Relaxed point defects in Ba2O3 (I41/amd)

Each is one defect in a periodic cell, named by the atoms that it adds and removes. Nearby atoms may have rearranged, and its site needn't be the most stable one. Unless it was free, the lattice is the bulk crystal's, which may come from another functional.

One Ba vacancy (Ba19O30, charge -2), relaxed in r2SCAN:
49
Lattice="8.1359 2.712 -6.2779 -2.712 8.1359 -6.2779 8.1359 2.712 6.2779" pbc="T T T"
O 5.422 9.264 -10.974
O 5.403 6.739 -8.575
Ba 5.451 9.493 -8.113
O 2.747 9.487 -7.882
O 8.134 9.502 -7.853
Ba 8.116 6.689 -7.556
O 5.398 6.743 -7.09
O 10.847 12.206 -7.092
O 5.494 9.459 -5.476
O 10.844 9.487 -5.476
O 5.266 4.065 -5.397
Ba 2.605 4.103 -4.901
Ba 2.819 9.449 -4.9
Ba 8.176 9.564 -4.919
O 2.709 6.78 -4.676
O 8.139 7.005 -4.697
Ba 10.745 6.646 -4.5
Ba 5.542 6.657 -4.503
Ba -0.122 6.89 -4.504
Ba 10.949 12.331 -4.502
O 5.49 9.45 -3.984
O 10.845 9.489 -3.988
O 5.109 4.071 -3.919
O 11.158 4.055 -3.921
O 2.556 4.06 -2.289
O 8.134 4.063 -2.341
O 2.863 9.49 -2.291
O 8.155 9.526 -2.297
Ba 2.716 6.774 -1.82
Ba 8.103 6.769 -1.833
Ba 2.704 1.379 -1.729
Ba 13.564 6.752 -1.725
O 5.425 6.766 -1.576
O 10.808 6.775 -1.606
Ba 5.442 4.054 -1.367
Ba 10.828 4.081 -1.363
Ba 10.85 9.484 -1.393
Ba 5.441 9.571 -1.279
O 2.711 4.057 -0.812
O 8.135 4.063 -0.846
O 8.163 9.522 -0.811
O 8.063 6.803 0.802
O 2.866 1.348 0.878
Ba 5.379 6.698 1.358
O 5.416 4.001 1.574
O 10.854 4.119 1.571
Ba 8.135 4.065 1.768
O 8.07 6.814 2.295
O 8.137 4.063 4.4

One O vacancy (Ba20O29, charge +2), relaxed in r2SCAN:
49
Lattice="8.1359 2.712 -6.2779 -2.712 8.1359 -6.2779 8.1359 2.712 6.2779" pbc="T T T"
O 5.454 9.565 -11.014
O 5.471 6.791 -8.567
Ba 5.428 9.526 -8.044
O 2.714 9.49 -7.853
Ba 8.142 6.778 -7.816
O 8.142 9.481 -7.8
O 5.492 6.806 -7.079
O 10.852 12.205 -7.111
O 5.433 9.511 -5.467
O 5.439 4.119 -5.442
O 10.838 9.445 -5.442
Ba 8.142 3.905 -4.956
Ba 8.134 9.651 -4.953
Ba 2.726 4.02 -4.899
Ba 2.721 9.49 -4.939
O 2.78 6.761 -4.696
Ba 0.055 6.79 -4.528
Ba 5.27 6.77 -4.478
Ba 11.003 6.793 -4.483
Ba 10.851 12.206 -4.494
O 5.412 4.068 -3.964
O 10.797 4.083 -3.988
O 5.486 9.479 -3.989
O 10.865 9.491 -3.964
O 8.114 4.13 -2.356
O 8.164 9.433 -2.354
O 2.672 4.058 -2.288
O 2.714 9.493 -2.322
Ba 2.713 1.326 -1.775
Ba 2.704 6.781 -1.734
Ba 13.587 6.777 -1.734
O 5.437 6.783 -1.624
Ba 8.138 6.782 -1.622
O 10.843 6.778 -1.628
Ba 5.391 4.075 -1.385
Ba 10.856 4.086 -1.417
Ba 5.423 9.476 -1.419
Ba 10.887 9.489 -1.38
O 8.13 4.113 -0.868
O 8.151 9.451 -0.866
O 2.655 4.044 -0.801
O 2.712 1.339 0.812
O 8.138 6.78 0.836
Ba 5.417 6.828 1.372
O 10.826 3.995 1.538
O 5.363 4.088 1.58
Ba 8.088 4.057 1.754
O 8.14 6.78 2.291
O 8.14 4.079 4.757

One O vacancy (Ba20O29, charge +1, atomic moments summing to 0.3 μB), relaxed in r2SCAN:
49
Lattice="8.1359 2.712 -6.2779 -2.712 8.1359 -6.2779 8.1359 2.712 6.2779" pbc="T T T"
O 5.433 9.521 -10.996
O 5.445 6.78 -8.583
Ba 5.426 9.502 -8.057
Ba 8.14 6.779 -7.751
O 2.716 9.493 -7.848
O 8.136 9.488 -7.832
O 5.459 6.791 -7.096
O 10.854 12.206 -7.111
O 5.428 9.5 -5.464
O 5.437 4.088 -5.448
O 10.842 9.473 -5.448
Ba 2.718 4.041 -4.916
Ba 8.148 3.969 -4.942
Ba 2.714 9.488 -4.936
Ba 8.132 9.595 -4.942
O 2.745 6.768 -4.72
Ba 0.035 6.786 -4.512
Ba 5.323 6.775 -4.488
Ba 10.955 6.784 -4.489
Ba 10.847 12.205 -4.498
O 5.429 4.071 -3.967
O 10.829 4.078 -3.983
O 5.451 9.484 -3.982
O 10.853 9.49 -3.967
O 2.7 4.068 -2.306
O 8.131 4.096 -2.334
O 2.716 9.495 -2.321
O 8.145 9.465 -2.335
Ba 2.717 1.346 -1.781
Ba 2.706 6.784 -1.754
Ba 8.14 6.781 -1.683
Ba 13.574 6.78 -1.749
O 5.434 6.781 -1.595
O 10.845 6.781 -1.6
Ba 5.415 4.072 -1.376
Ba 10.856 4.081 -1.4
Ba 5.425 9.479 -1.402
Ba 10.866 9.492 -1.372
O 2.688 4.058 -0.818
O 8.139 4.086 -0.847
O 8.14 9.476 -0.848
O 2.714 1.349 0.813
O 8.138 6.78 0.831
Ba 5.426 6.807 1.36
O 10.842 4.04 1.56
O 5.4 4.079 1.558
Ba 8.116 4.065 1.767
O 8.14 6.781 2.292
O 8.142 4.069 4.721

One interstitial Ba atom (Ba21O30, charge +2), loosely relaxed in r2SCAN:
51
Lattice="8.1359 2.712 -6.2779 -2.712 8.1359 -6.2779 8.1359 2.712 6.2779" pbc="T T T"
O 5.451 9.531 -10.984
O 5.276 6.763 -8.672
Ba 5.447 9.497 -8.106
Ba 7.798 6.54 -7.945
O 2.771 9.459 -7.922
O 8.264 9.338 -7.798
O 10.843 12.314 -7.278
O 5.314 6.833 -7.191
Ba 9.841 8.113 -6.235
O 11.004 10.147 -5.572
O 5.437 4.134 -5.416
O 5.348 9.483 -5.423
Ba 2.696 9.512 -5.189
Ba 2.699 4.078 -4.898
Ba 8.166 4.065 -4.873
O 2.781 6.843 -4.839
O 8.276 6.827 -4.702
Ba 5.537 6.808 -4.627
Ba 7.806 9.761 -4.617
Ba -0.008 6.686 -4.512
Ba 10.846 12.388 -4.402
O 10.78 9.5 -4.226
Ba 11.114 6.308 -3.98
O 10.731 3.768 -3.868
O 5.395 4.222 -3.945
O 5.215 9.454 -3.932
O 2.382 9.755 -2.459
O 8.193 4.066 -2.289
Ba 2.928 7.209 -2.28
O 8.099 9.429 -2.24
O 2.678 4.1 -2.049
Ba 2.69 1.296 -1.764
Ba 8.133 6.751 -1.78
Ba 13.553 6.779 -1.653
O 5.408 6.838 -1.63
Ba 5.502 4.151 -1.404
O 10.844 6.692 -1.421
Ba 10.808 9.477 -1.442
Ba 10.84 3.925 -1.187
Ba 5.455 9.526 -1.234
O 8.137 3.982 -0.812
O 8.146 9.448 -0.778
O 3.098 3.54 -0.707
O 8.101 6.694 0.772
O 2.675 1.222 0.931
Ba 5.36 6.799 1.292
O 5.377 4.124 1.564
O 10.813 4.127 1.68
Ba 7.979 4.054 1.756
O 8.112 6.712 2.234
O 8.137 4.02 4.678

One interstitial O atom (Ba20O31, charge -2), loosely relaxed in r2SCAN:
51
Lattice="8.1359 2.712 -6.2779 -2.712 8.1359 -6.2779 8.1359 2.712 6.2779" pbc="T T T"
O 5.421 9.51 -10.946
O 5.376 6.778 -8.553
O 7.964 9.7 -8.203
Ba 5.423 9.461 -8.036
O 2.705 9.492 -7.852
Ba 8.127 6.737 -7.653
O 5.428 6.778 -7.066
O 10.808 12.315 -7.076
O 9.421 8.14 -6.265
O 5.451 4.125 -5.432
O 5.355 9.473 -5.399
O 11.213 9.904 -5.342
Ba 2.746 4.088 -4.895
Ba 8.147 4.087 -4.876
Ba 2.637 9.53 -4.903
Ba 8.077 9.484 -4.865
O 2.679 6.795 -4.808
Ba 10.765 6.901 -4.641
Ba 0.01 6.828 -4.49
Ba 5.365 6.805 -4.421
Ba 10.85 12.268 -4.436
O 7.935 6.591 -4.308
O 10.844 4.155 -4.001
O 10.816 9.569 -3.953
O 5.433 4.111 -3.946
O 5.295 9.493 -3.911
O 2.765 4.028 -2.276
O 8.163 4.023 -2.256
O 8.106 9.414 -2.299
O 2.673 9.5 -2.283
Ba 2.71 1.276 -1.814
Ba 13.526 6.782 -1.78
Ba 8.165 6.742 -1.745
Ba 2.602 6.716 -1.585
O 5.433 6.776 -1.475
O 10.869 6.826 -1.458
Ba 5.515 4.086 -1.366
Ba 10.85 4.087 -1.388
Ba 5.362 9.45 -1.29
Ba 10.844 9.499 -1.333
O 3.044 3.614 -0.88
O 8.18 3.968 -0.771
O 8.105 9.459 -0.816
O 2.674 1.303 0.798
O 8.21 6.726 0.853
Ba 5.548 6.781 1.433
O 5.48 4.094 1.601
O 10.846 4.098 1.551
Ba 8.159 4.029 1.815
O 8.222 6.752 2.336
O 8.131 3.996 4.711

One interstitial O atom (Ba20O31, charge -1, atomic moments summing to 0.9 μB), relaxed in r2SCAN:
51
Lattice="8.1359 2.712 -6.2779 -2.712 8.1359 -6.2779 8.1359 2.712 6.2779" pbc="T T T"
O 5.435 9.495 -10.923
O 5.378 6.768 -8.568
O 8.013 9.606 -8.117
Ba 5.388 9.452 -8.019
O 2.701 9.492 -7.829
Ba 8.091 6.678 -7.697
O 5.415 6.77 -7.082
O 10.822 12.253 -7.072
O 9.212 8.49 -6.561
O 5.468 4.1 -5.434
O 5.337 9.473 -5.395
O 11.229 9.707 -5.295
Ba 2.772 4.073 -4.881
Ba 8.155 4.07 -4.863
Ba 2.638 9.53 -4.886
Ba 7.992 9.542 -4.756
O 2.713 6.795 -4.726
Ba 10.748 6.952 -4.641
Ba 0.035 6.807 -4.478
Ba 5.416 6.78 -4.464
Ba 10.866 12.2 -4.469
O 8.05 6.66 -4.426
O 10.85 4.186 -3.975
O 5.465 4.074 -3.947
O 5.288 9.47 -3.906
O 10.685 9.546 -3.919
O 2.786 4.045 -2.291
O 8.162 4.007 -2.256
O 2.663 9.501 -2.279
O 8.08 9.446 -2.241
Ba 2.728 1.319 -1.779
Ba 8.174 6.728 -1.755
Ba 13.525 6.766 -1.783
Ba 2.758 6.796 -1.708
O 5.484 6.754 -1.487
O 10.879 6.788 -1.491
Ba 5.472 4.076 -1.355
Ba 10.853 4.08 -1.353
Ba 5.397 9.462 -1.278
Ba 10.836 9.483 -1.312
O 2.885 3.764 -0.847
O 8.158 3.988 -0.772
O 8.122 9.451 -0.768
O 2.679 1.292 0.827
O 8.251 6.736 0.841
Ba 5.606 6.777 1.41
O 5.433 4.081 1.623
O 10.84 4.09 1.568
Ba 8.136 4.031 1.808
O 8.249 6.741 2.322
O 8.157 3.976 4.692

Ba in place of one O atom (Ba21O29, charge +2), loosely relaxed in r2SCAN:
50
Lattice="8.1359 2.712 -6.2779 -2.712 8.1359 -6.2779 8.1359 2.712 6.2779" pbc="T T T"
O 5.439 9.858 -10.909
O 5.358 6.736 -8.548
Ba 5.466 9.365 -7.901
Ba 8.061 6.864 -7.754
O 8.184 9.464 -7.773
O 2.839 9.604 -7.847
O 5.405 6.726 -7.068
O 10.929 12.191 -7.145
Ba 8.86 4.143 -5.983
O 5.556 9.38 -5.441
O 10.885 9.359 -5.445
O 5.464 4.032 -5.241
Ba 2.631 4.111 -4.904
Ba 8.202 9.394 -4.885
Ba 2.905 9.476 -4.893
O 2.714 6.786 -4.664
Ba 10.944 12.179 -4.607
O 8.11 6.393 -4.516
Ba 5.418 6.701 -4.476
Ba 0.004 6.867 -4.398
Ba 10.822 6.753 -4.244
O 5.521 9.43 -3.979
O 10.844 9.505 -3.961
O 5.009 3.966 -3.809
O 10.36 4.063 -3.738
Ba 7.54 4.023 -3.308
O 2.67 9.496 -2.34
Ba 2.95 1.348 -2.197
O 8.159 9.517 -2.25
O 2.571 4.068 -2.102
Ba 2.71 6.826 -1.782
Ba 13.561 6.769 -1.725
O 5.457 6.695 -1.579
Ba 8.141 6.892 -1.595
Ba 5.445 9.399 -1.484
O 10.849 6.836 -1.444
Ba 10.83 9.524 -1.3
Ba 10.876 4.061 -1.165
Ba 5.08 4.093 -0.99
O 8.169 4.094 -1.019
O 8.058 9.839 -0.794
O 2.434 3.575 -0.693
O 8.054 6.956 0.857
O 3.034 1.395 1.291
O 10.924 3.972 1.516
Ba 5.406 6.81 1.451
O 5.36 4.138 1.639
Ba 8.134 4.067 1.627
O 8.103 6.833 2.314
O 8.119 4.011 4.284

O in place of one Ba atom (Ba19O31, charge -2), relaxed in r2SCAN:
50
Lattice="8.1359 2.712 -6.2779 -2.712 8.1359 -6.2779 8.1359 2.712 6.2779" pbc="T T T"
O 5.435 9.222 -10.992
O 5.422 6.673 -8.576
Ba 5.472 9.427 -8.09
O 2.76 9.451 -7.884
O 8.138 9.488 -7.851
Ba 8.121 6.615 -7.526
O 5.393 6.713 -7.091
O 10.856 12.167 -7.085
O 5.511 9.422 -5.472
O 10.848 9.487 -5.48
O 5.212 4.02 -5.398
Ba 2.575 4.071 -4.904
Ba 2.845 9.4 -4.901
Ba 8.185 9.708 -4.931
O 8.135 5.785 -4.778
O 8.152 7.266 -4.765
O 2.748 6.734 -4.685
Ba 5.513 6.617 -4.517
Ba 10.779 6.599 -4.521
Ba -0.117 6.853 -4.513
Ba 10.986 12.322 -4.494
O 5.508 9.414 -3.98
O 10.848 9.465 -3.993
O 5.07 4.039 -3.92
O 11.197 4.012 -3.938
O 2.526 4.009 -2.286
O 8.139 3.979 -2.311
O 2.854 9.457 -2.286
O 8.156 9.474 -2.3
Ba 8.104 6.672 -1.889
Ba 2.702 6.728 -1.819
Ba 2.712 1.332 -1.719
Ba 13.567 6.704 -1.705
O 5.443 6.712 -1.603
O 10.79 6.731 -1.645
Ba 5.455 3.994 -1.366
Ba 10.835 4.046 -1.401
Ba 10.836 9.442 -1.405
Ba 5.453 9.515 -1.295
O 2.713 4.036 -0.814
O 8.149 3.976 -0.816
O 8.166 9.463 -0.814
O 8.046 6.729 0.776
O 2.927 1.296 0.864
Ba 5.377 6.665 1.347
O 5.388 3.951 1.572
O 10.862 4.13 1.609
Ba 8.107 4.029 1.771
O 8.054 6.782 2.269
O 8.132 4.007 4.377

O in place of one Ba atom (Ba19O31, charge -4), loosely relaxed in r2SCAN:
50
Lattice="8.1359 2.712 -6.2779 -2.712 8.1359 -6.2779 8.1359 2.712 6.2779" pbc="T T T"
O 5.39 9.248 -10.783
O 5.253 6.757 -8.581
Ba 5.456 9.473 -8.131
O 2.768 9.435 -7.842
O 8.125 9.512 -7.829
Ba 8.026 6.493 -7.543
O 10.768 12.296 -7.164
O 5.292 6.592 -7.103
O 5.626 9.424 -5.541
O 10.843 9.766 -5.469
O 5.246 3.937 -5.425
O 0.614 9.168 -5.172
Ba 2.585 4.094 -4.89
Ba 8.217 9.508 -4.902
Ba 3.087 9.42 -4.812
O 2.747 6.732 -4.659
Ba 10.328 6.057 -4.639
Ba 5.531 6.551 -4.513
O 7.999 7.067 -4.454
Ba -0.057 6.795 -4.382
Ba 10.876 12.268 -4.447
O 5.651 9.422 -4.044
O 10.827 9.44 -4.016
O 5.082 3.999 -3.936
O 8.21 4.112 -2.419
O 2.53 4.095 -2.232
O 3.344 9.508 -2.193
O 8.139 9.666 -2.237
Ba 13.268 6.691 -2.056
Ba 2.747 6.878 -1.788
Ba 7.952 6.935 -1.773
Ba 2.76 1.443 -1.641
O 5.369 6.559 -1.512
O 10.611 6.727 -1.435
Ba 10.771 9.467 -1.372
Ba 5.386 4.006 -1.342
Ba 10.722 4.045 -1.237
O 8.08 4.087 -0.928
O 2.754 4.284 -0.773
O 8.098 9.568 -0.748
Ba 5.411 10.385 -0.69
O 0.966 1.861 0.024
O 8.025 6.851 0.832
Ba 5.312 6.661 1.332
O 5.343 3.95 1.439
Ba 8.107 4.052 1.649
O 10.827 4.126 1.57
O 8.082 6.774 2.32
O 3.412 1.167 2.591
O 7.597 4.188 3.994

O in place of one Ba atom (Ba19O31, charge -1, atomic moments summing to 0.9 μB), relaxed in r2SCAN:
50
Lattice="8.1359 2.712 -6.2779 -2.712 8.1359 -6.2779 8.1359 2.712 6.2779" pbc="T T T"
O 5.436 9.219 -10.967
O 5.432 6.668 -8.574
Ba 5.476 9.386 -8.114
O 2.761 9.459 -7.89
O 8.142 9.481 -7.852
Ba 8.118 6.613 -7.594
O 5.409 6.729 -7.089
O 10.865 12.153 -7.089
O 5.521 9.463 -5.494
O 10.841 9.457 -5.478
O 5.227 4.022 -5.389
Ba 2.581 4.056 -4.908
Ba 2.844 9.406 -4.913
Ba 8.193 9.687 -4.943
O 8.128 5.754 -4.72
O 2.746 6.732 -4.692
O 8.143 7.183 -4.643
Ba 5.466 6.609 -4.5
Ba 10.824 6.607 -4.502
Ba -0.116 6.863 -4.521
Ba 10.977 12.319 -4.497
O 5.516 9.436 -4.014
O 10.841 9.466 -3.993
O 5.079 4.032 -3.918
O 11.192 4.01 -3.941
O 2.551 4.009 -2.287
O 8.134 4 -2.327
O 2.848 9.457 -2.291
O 8.148 9.48 -2.312
Ba 2.7 6.732 -1.802
Ba 8.098 6.753 -1.802
Ba 2.71 1.327 -1.709
Ba 13.575 6.709 -1.684
O 5.424 6.728 -1.609
O 10.806 6.725 -1.639
Ba 5.41 4.007 -1.369
Ba 10.866 4.056 -1.406
Ba 10.849 9.441 -1.401
Ba 5.448 9.529 -1.297
O 8.142 4.013 -0.877
O 2.688 4.034 -0.809
O 8.164 9.441 -0.827
O 8.048 6.695 0.79
O 2.918 1.3 0.866
Ba 5.369 6.663 1.351
O 5.396 3.957 1.543
O 10.855 4.096 1.561
Ba 8.104 4.041 1.766
O 8.058 6.792 2.268
O 8.135 4.03 4.36

O in place of one Ba atom (Ba19O31, charge -3, atomic moments summing to 0.9 μB), relaxed in r2SCAN:
50
Lattice="8.1359 2.712 -6.2779 -2.712 8.1359 -6.2779 8.1359 2.712 6.2779" pbc="T T T"
O 5.392 9.212 -10.856
O 5.373 6.718 -8.538
Ba 5.466 9.467 -8.1
O 2.762 9.476 -7.852
O 8.14 9.521 -7.818
Ba 8.097 6.544 -7.474
O 5.37 6.723 -7.05
O 10.835 12.224 -7.053
O 8.689 4.12 -6.385
O 5.552 9.441 -5.466
O 5.181 4.052 -5.37
O 10.849 9.608 -5.441
Ba 2.546 4.118 -4.854
Ba 8.189 9.566 -4.892
Ba 2.944 9.444 -4.818
O 2.709 6.774 -4.638
O 8.105 7.048 -4.572
Ba 10.68 6.529 -4.485
Ba 5.548 6.633 -4.458
Ba -0.143 6.934 -4.465
Ba 10.916 12.323 -4.447
O 5.569 9.441 -3.967
O 10.843 9.438 -3.961
O 5.048 4.064 -3.889
O 11.296 4.03 -3.833
O 8.134 4.066 -2.401
O 2.542 4.057 -2.24
O 2.973 9.499 -2.234
O 8.149 9.578 -2.248
Ba 2.696 6.795 -1.777
Ba 8.053 6.811 -1.815
Ba 13.502 6.742 -1.715
Ba 2.635 1.391 -1.613
O 10.769 6.77 -1.592
O 5.399 6.71 -1.528
Ba 10.828 9.501 -1.357
Ba 5.388 4.022 -1.337
Ba 10.81 4.076 -1.309
Ba 5.443 9.77 -1.13
O 8.103 4.062 -0.908
O 2.689 4.15 -0.766
O 8.171 9.461 -0.766
O 8.031 6.806 0.815
O 3.125 1.311 0.962
Ba 5.363 6.677 1.379
O 5.362 3.995 1.541
O 10.828 4.146 1.51
Ba 8.128 4.07 1.646
O 8.056 6.839 2.311
O 7.956 4.074 4.078
